Relaxed crystal structures

La5PdSe4 (I4/mmm), relaxed in r2SCAN:
{"group": "I4/mmm", "cell": {"a": 4.316, "c": 30.57}, "sites": [["La", "2a", 0, 0, 0], ["La", "4e", 0, 0, 0.2009], ["La", "4e", 0, 0, 0.4005], ["Pd", "2b", 0, 0, 0.5], ["Se", "4e", 0, 0, 0.1009], ["Se", "4e", 0, 0, 0.301]]}

La5PdSe4 (I4/m), relaxed in r2SCAN:
{"group": "I4/m", "cell": {"a": 9.633, "c": 6.159}, "sites": [["Pd", "2a", 0, 0, 0], ["La", "2b", 0, 0, 0.5], ["La", "8h", 0.2949, 0.1, 0], ["Se", "8h", 0.1969, 0.4033, 0]]}

Pd5Se8 (P-1), relaxed in r2SCAN:
{"group": "P-1", "cell": {"a": 6.256, "b": 5.876, "c": 18.524, "alpha": 97.65, "beta": 74.27, "gamma": 89.92}, "sites": [["Pd", "1d", 0.5, 0, 0], ["Pd", "1c", 0, 0.5, 0], ["Pd", "2i", 0.1364, 0.414, 0.312], ["Pd", "2i", 0.6347, 0.414, 0.3119], ["Pd", "2i", 0.1301, 0.9159, 0.3158], ["Pd", "2i", 0.6349, 0.9158, 0.3156], ["Se", "2i", 0.8467, 0.8984, 0.0353], ["Se", "2i", 0.3454, 0.6309, 0.0349], ["Se", "2i", 0.3262, 0.694, 0.3859], ["Se", "2i", 0.8012, 0.4966, 0.4168], ["Se", "2i", 0.7969, 0.9117, 0.4219], ["Se", "2i", 0.943, 0.1333, 0.2409], ["Se", "2i", 0.4699, 0.3218, 0.2063], ["Se", "2i", 0.4652, 0.9111, 0.2121]]}

PdSe2 (Pbca), relaxed in r2SCAN:
{"group": "Pbca", "cell": {"a": 5.763, "b": 5.905, "c": 8.143}, "sites": [["Pd", "4a", 0, 0, 0], ["Se", "8c", 0.1113, 0.119, 0.4111]]}

PdSiSe3 (C2/m), relaxed in r2SCAN:
{"group": "C2/m", "cell": {"a": 15.009, "b": 3.587, "c": 9.818, "beta": 104.4}, "sites": [["Pd", "4i", 0.1065, 0, 0.4656], ["Si", "4i", 0.4165, 0, 0.2098], ["Se", "4i", 0.127, 0, 0.9399], ["Se", "4i", 0.3277, 0, 0.3685], ["Se", "4i", 0.427, 0, 0.7107]]}

PdSiSe3 (C2/m), relaxed in r2SCAN:
{"group": "C2/m", "cell": {"a": 11.704, "b": 6.812, "c": 7.856, "beta": 90.58}, "sites": [["Pd", "2a", 0, 0, 0], ["Pd", "2b", 0, 0.5, 0], ["Si", "4i", 0.9547, 0, 0.3245], ["Se", "4i", 0.1388, 0, 0.4185], ["Se", "8j", 0.8833, 0.2476, 0.1487]]}
